Relaxed structures from a DFT study of S on O's site near the interface of amorphous Al2O3 on monolayer MoS2

They can include metastable forms and reference structures, such as a clean host or a free molecule. Learned potentials proposed many of the starting structures, and made any amorphous part.

A periodic cell (Al60H8Mo16O93S33, charge +3, net moment 1 μB), relaxed in r2SCAN+rVV10:
210
Lattice="12.6898 0 0 0 10.9897 0 0 0 19.6064" pbc="T T T"
S 3.332 1.635 1.444
S 6.487 1.636 1.414
S 9.671 1.632 1.417
S 4.898 4.387 1.427
S 8.073 4.381 1.401
S 11.266 4.375 1.406
S 0.169 7.136 1.406
S 3.325 7.131 1.443
S 6.479 7.132 1.42
S 9.659 7.139 1.383
S 4.902 9.875 1.44
S 8.073 9.879 1.407
S 11.253 9.882 1.42
S 0.142 1.643 1.498
S 1.73 4.387 1.469
S 1.77 9.871 1.47
Mo 8.075 6.217 2.948
Mo 11.249 6.222 2.94
Mo 1.748 0.72 3.002
Mo 4.915 0.721 2.988
Mo 8.074 0.719 2.961
Mo 11.247 0.709 2.989
Mo 0.139 3.484 3.024
Mo 3.327 3.469 2.999
Mo 6.493 3.471 2.968
Mo 9.665 3.478 2.962
Mo 1.738 6.22 2.994
Mo 4.91 6.212 2.988
Mo 3.339 8.95 3.011
Mo 0.143 8.961 2.974
Mo 6.497 8.962 2.975
Mo 9.663 8.966 2.955
S 3.343 1.632 4.541
S 6.505 1.642 4.529
S 9.656 1.642 4.507
S 4.923 4.381 4.542
S 8.078 4.393 4.511
S 11.227 4.421 4.501
S 0.123 7.13 4.506
S 6.508 7.132 4.53
S 9.665 7.133 4.477
S 1.73 9.861 4.529
S 8.084 9.88 4.52
S 11.243 9.867 4.526
S 0.146 1.632 4.554
S 1.744 4.394 4.556
S 3.333 7.12 4.558
S 4.928 9.881 4.55
H 2.008 10.623 6.605
H 8.902 1.482 6.943
H 8.104 7.481 6.919
S 11.301 6.182 7.053
O 11.612 3.347 7.224
H 3.39 2.332 7.301
O 2.415 2.669 7.332
O 2.362 10.934 7.451
O 10.743 9.146 7.672
O 12.449 0.617 7.825
O 9.419 1.484 7.751
O 4.862 2.107 7.78
O 8.38 7.253 7.816
O 0.933 8.831 7.888
Al 11.165 1.876 7.995
O 6.853 4.628 8.021
O 4.111 4.872 8.054
O 1.279 5.37 8.115
Al 1.42 1.378 8.198
Al 10.087 7.696 8.272
Al 12.203 9.842 8.274
Al 5.485 3.646 8.42
Al 2.53 4.119 8.389
Al 12.436 4.385 8.351
O 2.963 7.627 8.422
Al 1.204 7.15 8.474
Al 2.719 9.465 8.52
O 4.644 9.952 8.472
O 5.755 7.213 8.638
Al 5.295 0.679 8.714
Al 7.221 6.145 8.691
Al 4.18 6.444 8.838
O 6.957 1.117 9.149
O 0.636 2.895 9.134
Al 8.697 1.442 9.44
Al 5.63 8.793 9.434
O 2.335 1.157 9.691
O 10.77 1.949 9.742
O 11.678 4.693 9.912
O 10.202 7.208 9.913
O 0.3 7.281 9.978
O 2.862 3.83 10.086
O 12.151 9.936 10.054
O 5.447 3.475 10.218
O 9.415 10.982 10.192
O 6.978 9.381 10.327
O 2.245 9.708 10.26
O 7.699 6.225 10.386
O 4.915 0.669 10.488
Al 1.793 2.573 10.618
O 3.865 6.178 10.565
O 8.125 2.569 10.704
Al 11.613 6.294 10.745
Al 11.156 0.239 10.807
Al 11.825 3.037 10.783
Al 6.312 1.955 10.906
O 4.727 8.611 10.935
Al 0.668 8.832 10.947
Al 3.212 0.227 10.967
Al 4.167 4.482 11.163
Al 8.316 10.102 11.204
O 12.537 1.26 11.36
Al 9.039 7.149 11.392
Al 3.542 7.557 11.688
O 0.659 3.353 11.795
Al 5.714 9.953 11.834
Al 6.947 5.633 11.86
O 9.291 8.826 11.91
O 7.118 0.191 12.067
O 2.637 1.708 12.103
Al 8.907 3.131 12.145
O 10.648 3.444 12.116
O 10.312 6.14 12.069
O 1.859 7.909 12.111
O 12.652 5.73 12.267
O 5.425 5.005 12.371
O 12.165 8.456 12.352
O 4.011 10.434 12.436
O 10.664 10.84 12.534
O 2.992 4.39 12.644
O 5.933 2.309 12.669
O 7.791 4.33 12.757
O 7.85 6.815 12.821
Al 0.784 1.628 12.864
Al 1.103 4.48 13.11
Al 11.029 4.918 13.125
Al 10.686 9.146 13.143
Al 0.554 7.182 13.153
O 8.861 1.813 13.279
O 6.285 9.018 13.257
O 4.101 7.141 13.366
Al 3.279 2.723 13.636
O 1.443 0.055 13.683
Al 10.379 1.08 13.739
Al 7.135 1.257 13.684
Al 6.161 3.837 13.753
Al 3.188 10.826 13.882
O 12.071 1.573 14.091
O 1.545 2.883 14.126
Al 3.486 5.599 14.062
Al 8.191 5.743 14.188
O 1.663 5.904 14.154
Al 4.991 8.389 14.244
O 12.273 4.373 14.329
O 9.73 4.833 14.362
O 4.404 3.893 14.534
O 9.53 8.656 14.546
O 3.77 1.297 14.682
O 12.188 7.166 14.681
Al 7.576 9.134 14.828
O 6.923 2.624 14.889
O 6.632 5.266 14.882
O 3.706 9.495 14.941
O 11.78 9.756 14.854
O 7.029 10.898 14.866
Al 0.308 0.005 15.034
O 9.867 0.449 15.259
Al 12.672 2.857 15.399
O 6.106 8.246 15.576
Al 0.133 5.669 15.698
O 8.537 6.587 15.805
Al 10.195 7.16 15.836
O 3.729 5.878 15.87
Al 12.629 8.4 15.978
Al 9.999 4.374 16.09
Al 10.107 9.831 16.083
O 0.59 1.304 16.228
O 1.206 9.681 16.198
O 10.89 2.842 16.26
Al 4.509 4.34 16.303
Al 4.148 1.445 16.433
O 11.096 5.708 16.45
O 0.76 4.14 16.496
Al 2.943 9.533 16.528
O 8.325 9.645 16.504
O 1.057 7.039 16.64
Al 7.135 0.04 16.713
Al 9.924 1.431 16.719
Al 7.099 2.772 16.654
Al 7.179 5.526 16.669
O 8.424 4.144 16.837
O 11.009 8.398 16.801
O 5.799 1.327 16.93
O 3.435 3.021 16.87
O 5.989 4.112 17.131
O 3.086 0.201 17.233
O 8.234 1.456 17.198
Al 2.716 6.628 17.157
Al 5.642 8.103 17.265
O 3.712 8.164 17.368
O 10.64 0.033 17.534
Al 2.039 3.829 17.642
Al 1.418 0.77 17.656
O 6.421 6.684 17.765
O 6.028 9.813 17.768
H 11.432 10.923 18.095
O 2.679 5.299 18.263
H 5.418 10.294 18.338
O 1.543 2.352 18.557
H 0.457 9.864 18.701
O 0.417 10.822 18.722
H 0.877 2.395 19.262

A periodic cell (Al60H8Mo16O93S33, charge +4), relaxed in r2SCAN+rVV10:
210
Lattice="12.6898 0 0 0 10.9897 0 0 0 19.6064" pbc="T T T"
S 4.369 6.701 1.543
S 1.184 1.194 1.627
S 4.36 1.197 1.561
S 7.542 1.209 1.577
S 10.712 1.212 1.596
S 2.782 3.961 1.559
S 5.959 3.955 1.553
S 9.127 3.961 1.576
S 12.294 3.964 1.575
S 1.188 6.716 1.572
S 7.544 6.7 1.567
S 10.705 6.725 1.65
S 2.765 9.445 1.58
S 5.957 9.445 1.569
S 12.27 9.449 1.625
S 9.135 9.458 1.591
Mo 2.781 0.287 3.135
Mo 5.943 0.291 3.121
Mo 9.116 0.298 3.144
Mo 4.373 3.037 3.107
Mo 7.534 3.047 3.126
Mo 1.206 3.054 3.13
Mo 10.707 3.058 3.143
Mo 2.786 5.797 3.106
Mo 5.943 5.786 3.108
Mo 9.098 5.768 3.15
Mo 12.326 5.781 3.143
Mo 1.184 8.532 3.145
Mo 4.369 8.521 3.114
Mo 7.537 8.532 3.123
Mo 12.289 0.294 3.16
Mo 10.698 8.575 3.193
S 1.198 1.228 4.675
S 4.366 1.212 4.668
S 7.517 1.218 4.677
S 10.7 1.23 4.696
S 9.111 3.949 4.7
S 2.803 3.974 4.651
S 5.942 3.959 4.667
S 12.318 3.957 4.669
S 1.218 6.7 4.691
S 4.369 6.697 4.67
S 7.508 6.696 4.674
S 10.711 6.685 4.695
S 2.793 9.432 4.675
S 5.945 9.443 4.673
S 9.087 9.471 4.709
S 12.305 9.465 4.723
H 1.702 10.742 6.598
S 10.766 6.377 6.683
H 8.548 1.435 6.912
H 7.715 7.691 6.893
O 11.287 3.425 7.201
H 3.111 2.45 7.308
O 2.122 2.777 7.322
O 2.076 0.048 7.436
O 10.411 9.413 7.63
O 9.092 1.575 7.693
O 12.181 0.735 7.782
O 4.556 2.232 7.753
O 8.014 7.503 7.794
O 0.627 8.944 7.84
Al 10.839 1.937 7.918
O 6.542 4.775 7.968
O 3.797 5.001 7.999
O 0.896 5.468 8.022
Al 1.135 1.482 8.182
Al 9.711 7.982 8.187
Al 11.92 9.979 8.233
Al 2.219 4.255 8.338
Al 12.16 4.369 8.334
Al 5.183 3.778 8.378
Al 0.9 7.263 8.405
O 2.654 7.725 8.356
O 4.348 10.069 8.434
Al 2.431 9.566 8.483
Al 6.918 6.292 8.635
O 5.446 7.344 8.595
Al 4.993 0.797 8.685
Al 3.882 6.567 8.795
O 6.652 1.245 9.11
O 0.352 2.98 9.124
Al 8.398 1.559 9.396
Al 5.336 8.917 9.401
O 2.06 1.275 9.67
O 10.466 2.05 9.678
O 9.922 7.295 9.747
O 11.369 4.798 9.828
O -0.001 7.388 9.909
O 2.55 3.979 10.039
O 11.856 10.051 10.013
O 9.107 0.105 10.145
O 5.139 3.603 10.173
O 1.95 9.816 10.217
O 7.403 6.348 10.324
O 6.681 9.503 10.296
O 4.628 0.773 10.465
O 3.567 6.31 10.52
Al 1.52 2.698 10.593
O 7.826 2.689 10.66
Al 11.519 3.126 10.743
Al 11.318 6.397 10.653
Al 10.843 0.346 10.764
Al 2.919 0.336 10.941
Al 6.015 2.087 10.86
O 4.428 8.738 10.899
Al 0.367 8.94 10.899
Al 3.86 4.617 11.123
Al 8.023 10.219 11.171
O 12.211 1.371 11.333
Al 8.743 7.261 11.294
O 0.356 3.464 11.749
Al 3.24 7.684 11.651
Al 6.647 5.76 11.802
O 9.021 8.925 11.815
Al 5.414 10.086 11.794
O 6.832 0.305 12.043
O 10.01 6.249 11.952
O 2.344 1.832 12.072
Al 8.606 3.26 12.098
O 10.345 3.57 12.06
O 1.551 8.017 12.058
O 12.341 5.847 12.207
O 5.125 5.134 12.32
O 11.863 8.577 12.301
O 3.708 10.549 12.412
O 10.329 10.958 12.489
O 5.644 2.437 12.623
O 2.686 4.518 12.603
O 7.491 4.464 12.707
O 7.557 6.949 12.748
Al 0.473 1.745 12.829
Al 0.791 4.598 13.066
Al 10.73 5.054 13.055
Al 0.24 7.3 13.103
Al 10.38 9.264 13.089
O 8.561 1.955 13.248
O 5.982 9.141 13.224
O 3.792 7.269 13.332
Al 6.842 1.383 13.637
Al 2.97 2.851 13.603
O 1.138 0.182 13.652
Al 10.074 1.2 13.701
Al 5.854 3.973 13.701
Al 2.881 10.957 13.854
Al 3.165 5.732 14.029
O 11.764 1.69 14.057
O 1.236 3.007 14.085
Al 7.886 5.889 14.13
O 1.344 6.03 14.107
Al 4.674 8.521 14.212
O 11.961 4.495 14.275
O 9.436 5.001 14.3
O 4.1 4.024 14.494
O 9.21 8.8 14.484
O 3.465 1.431 14.649
O 11.859 7.287 14.628
O 6.728 0.03 14.826
O 6.617 2.754 14.846
O 6.329 5.403 14.824
Al 7.273 9.249 14.791
O 11.471 9.884 14.807
O 3.399 9.629 14.918
Al 0.005 0.129 15.01
O 9.549 0.574 15.219
Al 12.365 2.981 15.358
O 5.794 8.377 15.541
Al 12.509 5.792 15.648
O 8.222 6.74 15.745
O 3.405 6.002 15.839
Al 9.897 7.275 15.78
Al 12.317 8.524 15.929
Al 9.697 4.499 16.026
Al 9.81 9.956 16.027
O 0.284 1.434 16.206
O 10.579 2.968 16.205
O 0.891 9.806 16.159
Al 4.195 4.468 16.263
Al 3.83 1.581 16.401
O 0.45 4.268 16.446
O 10.787 5.828 16.406
Al 2.625 9.67 16.503
O 8.016 9.783 16.462
Al 6.798 2.914 16.616
Al 6.874 5.67 16.612
O 0.738 7.166 16.585
Al 6.822 0.178 16.677
Al 9.618 1.557 16.676
O 10.694 8.52 16.746
O 3.121 3.157 16.846
O 8.117 4.284 16.769
O 5.491 1.472 16.88
O 5.685 4.258 17.079
Al 2.39 6.759 17.125
O 2.771 0.342 17.206
O 7.928 1.591 17.156
Al 5.318 8.24 17.229
O 3.395 8.293 17.336
O 10.354 0.16 17.476
Al 1.72 3.973 17.607
Al 1.105 0.919 17.65
O 6.123 6.828 17.722
O 5.706 9.957 17.721
H 11.105 0.049 18.082
O 2.333 5.444 18.246
H 5.095 10.449 18.282
O 1.206 2.513 18.548
H 0.179 9.981 18.675
O 0.169 10.938 18.736
H 0.528 2.62 19.227

A periodic cell (Al60H8Mo16O93S33, charge +1, net moment 1 μB), relaxed in r2SCAN+rVV10:
210
Lattice="12.6898 0 0 0 10.9897 0 0 0 19.6064" pbc="T T T"
S 5.255 1.026 1.495
S 8.432 1.033 1.498
S 11.605 1.041 1.517
S 0.495 3.796 1.512
S 3.683 3.796 1.49
S 6.849 3.783 1.48
S 10.023 3.782 1.495
S 5.258 6.537 1.484
S 8.434 6.526 1.487
S 11.604 6.54 1.502
S 2.089 6.555 1.508
S 0.502 9.27 1.545
S 3.669 9.279 1.518
S 6.84 9.275 1.496
S 10.021 9.284 1.494
S 2.099 1.022 1.55
Mo 5.267 2.868 3.044
Mo 8.432 2.873 3.048
Mo 3.681 5.627 3.049
Mo 6.838 5.613 3.043
Mo 8.432 8.365 3.042
Mo 0.493 0.124 3.082
Mo 3.687 0.117 3.079
Mo 6.843 0.117 3.055
Mo 10.014 0.12 3.062
Mo 2.102 2.885 3.056
Mo 11.603 2.875 3.071
Mo 0.513 5.629 3.062
Mo 10.015 5.607 3.055
Mo 2.091 8.365 3.089
Mo 5.264 8.357 3.062
Mo 11.593 8.369 3.072
S 5.27 1.044 4.619
S 8.424 1.042 4.609
S 11.591 1.048 4.631
S 2.085 1.059 4.606
S 0.521 3.793 4.608
S 3.694 3.799 4.598
S 6.843 3.784 4.605
S 10.01 3.781 4.62
S 2.101 6.528 4.631
S 5.266 6.526 4.614
S 8.418 6.531 4.594
S 11.606 6.53 4.583
S 0.489 9.284 4.639
S 3.687 9.273 4.639
S 6.851 9.275 4.613
S 9.996 9.28 4.618
H 2.542 10.905 6.575
H 8.664 7.339 6.793
H 9.268 1.424 6.915
O 11.969 3.481 7.203
S 12.005 6.615 7.172
H 3.758 2.48 7.308
O 2.787 2.817 7.352
O 2.793 0.133 7.481
O 9.781 1.622 7.705
O 11.028 9.494 7.742
O 0.158 0.796 7.813
O 5.245 2.273 7.779
O 8.824 7.361 7.752
Al 11.527 2.017 7.935
O 1.308 9.072 7.907
O 7.241 4.795 7.998
O 4.496 5.029 8.034
O 1.668 5.484 8.116
Al 1.787 1.542 8.208
Al 10.487 7.961 8.24
Al 0.091 4.542 8.289
Al 1.458 7.309 8.324
O 3.285 7.767 8.33
Al 12.564 10.052 8.268
Al 5.872 3.817 8.397
Al 2.917 4.278 8.381
O 5.045 10.104 8.441
Al 3.059 9.6 8.486
Al 7.615 6.318 8.646
O 6.127 7.371 8.605
Al 5.677 0.83 8.686
Al 4.525 6.622 8.78
O 7.338 1.271 9.134
O 0.99 3.05 9.162
Al 9.088 1.605 9.405
Al 6.018 8.95 9.401
O 2.69 1.313 9.706
O 11.132 2.106 9.697
O 12.042 4.865 9.869
O 0.679 7.447 9.934
O 10.584 7.408 9.873
O 3.257 3.98 10.075
O 12.542 10.121 10.056
O 9.787 0.166 10.191
O 5.84 3.651 10.196
O 2.648 9.853 10.245
O 8.08 6.409 10.346
O 7.366 9.537 10.299
O 5.291 0.826 10.463
O 4.234 6.356 10.52
Al 2.171 2.745 10.61
O 8.505 2.739 10.664
Al 12.216 3.202 10.715
Al 11.991 6.465 10.689
Al 11.527 0.412 10.788
Al 3.588 0.381 10.942
Al 6.696 2.12 10.87
O 5.114 8.776 10.905
Al 1.048 8.986 10.901
Al 4.551 4.663 11.129
Al 8.689 10.269 11.184
O 0.204 1.44 11.349
Al 9.424 7.327 11.349
Al 3.91 7.733 11.644
O 1.035 3.522 11.782
Al 7.331 5.806 11.817
Al 6.089 10.123 11.8
O 9.671 8.999 11.889
O 7.489 0.365 12.034
O 10.689 6.304 12.018
O 3.022 1.884 12.096
Al 9.291 3.301 12.1
O 11.031 3.611 12.067
O 2.229 8.07 12.083
O 0.335 5.901 12.237
O 5.803 5.191 12.337
O 12.54 8.626 12.326
O 4.384 10.596 12.413
O 11.04 0.021 12.517
O 6.308 2.485 12.634
O 3.366 4.577 12.617
O 8.168 4.498 12.71
Al 1.148 1.811 12.843
O 8.236 6.983 12.778
Al 1.476 4.657 13.086
Al 11.407 5.083 13.075
Al 0.919 7.356 13.124
Al 11.066 9.321 13.123
O 9.238 1.987 13.24
O 6.666 9.19 13.218
O 4.469 7.326 13.331
Al 3.651 2.902 13.61
O 1.814 0.24 13.653
Al 10.754 1.256 13.713
Al 7.508 1.437 13.653
Al 6.538 4.014 13.717
Al 3.559 0.021 13.852
Al 3.856 5.784 14.027
O 12.442 1.753 14.074
O 1.92 3.064 14.109
Al 8.569 5.917 14.147
O 2.031 6.082 14.129
Al 5.366 8.577 14.203
O 12.643 4.546 14.299
O 10.105 4.998 14.316
O 4.779 4.073 14.502
O 9.902 8.825 14.515
O 4.141 1.478 14.658
O 12.552 7.342 14.655
O 7.384 0.097 14.829
O 7.301 2.807 14.849
O 7.008 5.445 14.837
Al 7.94 9.323 14.797
O 12.142 9.937 14.829
O 4.099 9.692 14.916
Al 0.695 0.162 15.018
O 10.226 0.625 15.226
Al 0.352 3.027 15.377
O 6.474 8.425 15.537
Al 0.497 5.843 15.669
O 4.095 6.058 15.831
O 8.915 6.752 15.764
Al 10.568 7.336 15.792
Al 0.308 8.575 15.962
Al 10.363 4.546 16.051
O 1.603 9.824 16.083
Al 10.461 10.003 16.058
O 0.965 1.473 16.214
O 11.256 3.015 16.233
Al 4.87 4.52 16.273
Al 4.514 1.62 16.41
O 11.461 5.877 16.412
O 1.125 4.314 16.468
Al 3.314 9.717 16.496
O 8.684 9.816 16.468
Al 7.467 2.949 16.613
Al 7.543 5.707 16.633
O 1.416 7.203 16.617
Al 7.504 0.215 16.671
Al 10.295 1.596 16.691
O 3.797 3.197 16.834
O 8.789 4.321 16.799
O 11.371 8.567 16.767
O 6.167 1.509 16.897
O 6.355 4.286 17.084
Al 3.082 6.809 17.123
O 3.44 0.385 17.212
O 8.602 1.633 17.158
Al 6.015 8.275 17.229
O 4.077 8.34 17.326
O 10.999 0.192 17.498
Al 2.411 4.016 17.612
Al 1.784 0.979 17.669
O 6.776 6.852 17.722
O 6.376 9.995 17.715
H 11.808 0.048 18.033
O 3.057 5.478 18.22
H 5.806 10.471 18.329
O 1.911 2.562 18.55
O 0.731 10.959 18.567
H 0.916 10.259 19.197
H 1.304 2.677 19.296

A periodic cell (Al60H8Mo16O93S33), relaxed in r2SCAN+rVV10:
210
Lattice="12.6898 0 0 0 10.9897 0 0 0 19.6064" pbc="T T T"
S 5.021 0.895 1.437
S 8.195 0.889 1.413
S 11.383 0.894 1.428
S 6.606 3.646 1.4
S 9.786 3.621 1.375
S 0.275 3.652 1.418
S 3.458 3.669 1.435
S 1.859 6.427 1.423
S 5.017 6.413 1.408
S 8.175 6.401 1.37
S 11.372 6.405 1.36
S 6.595 9.148 1.421
S 9.782 9.155 1.394
S 1.879 0.898 1.502
S 0.278 9.144 1.451
S 3.435 9.156 1.453
Mo 9.774 5.472 2.899
Mo 8.199 8.228 2.946
Mo 5.038 2.739 2.98
Mo 8.2 2.734 2.953
Mo 11.372 2.736 2.966
Mo 1.87 2.758 2.993
Mo 0.261 5.498 2.95
Mo 3.445 5.501 2.974
Mo 6.606 5.483 2.953
Mo 1.851 8.232 3.01
Mo 5.028 8.226 2.992
Mo 11.356 8.221 2.953
Mo 0.261 10.976 3.008
Mo 3.457 10.976 3.026
Mo 6.615 10.975 2.987
Mo 9.786 10.974 2.974
S 11.323 6.374 4.449
S 8.208 0.913 4.531
S 11.359 0.918 4.545
S 0.267 3.677 4.514
S 3.462 3.678 4.531
S 6.627 3.659 4.522
S 9.782 3.666 4.502
S 1.84 6.389 4.544
S 5.037 6.393 4.538
S 8.209 6.39 4.49
S 6.63 9.135 4.534
S 9.777 9.13 4.52
S 1.845 0.925 4.555
S 5.048 0.916 4.56
S 0.237 9.13 4.553
S 3.447 9.133 4.573
H 2.554 10.943 6.602
H 8.794 7.329 6.803
H 9.356 1.512 6.94
S 12.199 6.729 7.198
H 3.8 2.519 7.325
O 12.028 3.569 7.252
O 2.839 2.859 7.389
O 2.853 0.186 7.49
O 9.861 1.694 7.737
O 0.206 0.852 7.841
O 5.318 2.313 7.806
O 8.942 7.341 7.761
O 11.068 9.533 7.798
Al 11.609 2.103 7.982
O 7.303 4.831 8.014
O 1.364 9.156 7.968
O 4.553 5.064 8.075
Al 1.84 1.587 8.244
O 1.764 5.533 8.198
Al 0.104 4.729 8.274
Al 10.635 7.941 8.25
Al 12.601 10.107 8.305
Al 5.931 3.862 8.418
Al 2.969 4.309 8.433
Al 1.459 7.365 8.355
O 3.334 7.826 8.356
Al 3.098 9.65 8.514
O 5.112 10.153 8.471
O 6.186 7.405 8.628
Al 5.748 0.873 8.712
Al 7.687 6.356 8.654
Al 4.564 6.669 8.798
O 7.411 1.315 9.165
O 1.048 3.076 9.217
Al 9.162 1.655 9.429
Al 6.075 8.987 9.421
O 2.768 1.344 9.73
O 11.198 2.156 9.74
O 12.117 4.923 9.912
O 10.652 7.45 9.915
O 0.772 7.51 10.019
O 3.336 3.996 10.12
O 12.607 10.175 10.098
O 9.857 0.219 10.22
O 5.917 3.701 10.222
O 7.424 9.583 10.319
O 2.725 9.895 10.292
O 8.147 6.447 10.361
O 5.368 0.872 10.493
O 4.289 6.399 10.548
Al 2.233 2.77 10.638
O 8.577 2.79 10.687
Al 12.312 3.265 10.715
Al 12.068 6.526 10.719
Al 11.598 0.472 10.817
Al 6.768 2.17 10.888
O 5.186 8.813 10.936
Al 1.12 9.044 10.945
Al 3.666 0.42 10.967
Al 4.62 4.707 11.153
Al 8.756 10.311 11.193
O 0.287 1.481 11.38
Al 9.498 7.367 11.363
Al 3.969 7.781 11.669
O 1.113 3.563 11.824
Al 7.401 5.843 11.83
Al 6.166 10.164 11.816
O 9.728 9.043 11.912
O 7.566 0.404 12.059
O 3.097 1.921 12.129
Al 9.374 3.347 12.118
O 11.113 3.655 12.088
O 10.765 6.361 12.065
O 2.304 8.139 12.155
O 0.41 5.946 12.283
O 5.875 5.229 12.363
O 12.608 8.679 12.377
O 4.467 10.639 12.44
O 11.11 0.066 12.545
O 6.383 2.526 12.656
O 8.244 4.539 12.73
O 3.438 4.623 12.654
O 8.303 7.021 12.794
Al 1.219 1.857 12.87
Al 1.549 4.701 13.12
Al 11.486 5.122 13.098
Al 11.117 9.363 13.133
Al 0.986 7.405 13.164
O 6.746 9.229 13.237
O 9.311 2.035 13.259
O 4.544 7.363 13.355
Al 3.722 2.941 13.637
O 1.884 0.278 13.669
Al 10.824 1.301 13.736
Al 7.583 1.478 13.669
Al 6.611 4.053 13.739
Al 3.63 0.059 13.871
O 12.512 1.792 14.101
O 1.994 3.102 14.146
Al 3.929 5.825 14.055
Al 8.647 5.951 14.158
O 2.101 6.122 14.175
Al 5.443 8.616 14.217
O 0.025 4.582 14.334
O 10.181 5.028 14.341
O 4.853 4.105 14.533
O 9.968 8.867 14.533
O 4.21 1.514 14.683
O 12.614 7.377 14.698
O 7.452 0.138 14.847
Al 8.011 9.364 14.81
O 7.376 2.844 14.871
O 7.087 5.482 14.855
O 4.186 9.734 14.936
O 12.199 9.981 14.88
Al 0.767 0.189 15.031
O 10.286 0.668 15.244
Al 0.424 3.058 15.403
O 6.549 8.46 15.553
Al 0.568 5.873 15.702
O 8.995 6.785 15.778
Al 10.65 7.365 15.809
O 4.171 6.094 15.857
Al 0.375 8.611 16.002
Al 10.433 4.579 16.074
O 1.692 9.838 16.062
Al 10.531 10.039 16.072
O 1.034 1.494 16.232
O 11.325 3.046 16.263
Al 4.93 4.55 16.306
Al 4.581 1.646 16.433
O 11.532 5.905 16.445
O 1.192 4.34 16.503
Al 3.392 9.743 16.509
O 8.751 9.854 16.483
Al 7.534 2.985 16.634
Al 7.617 5.743 16.645
Al 7.572 0.252 16.687
Al 10.358 1.629 16.714
O 1.482 7.233 16.66
O 8.859 4.356 16.821
O 11.432 8.599 16.796
O 6.235 1.546 16.918
O 3.865 3.219 16.866
O 6.424 4.323 17.103
Al 3.152 6.837 17.148
O 3.505 0.409 17.232
O 8.667 1.67 17.181
Al 6.087 8.308 17.244
O 4.15 8.368 17.343
O 11.05 0.221 17.52
Al 2.476 4.029 17.643
Al 1.843 0.985 17.685
O 6.85 6.886 17.735
O 6.441 10.031 17.724
H 11.872 0.061 18.032
O 3.143 5.492 18.23
H 5.894 10.494 18.368
O 0.789 10.887 18.489
O 1.948 2.567 18.561
H 0.933 10.283 19.22
H 1.32 2.693 19.292
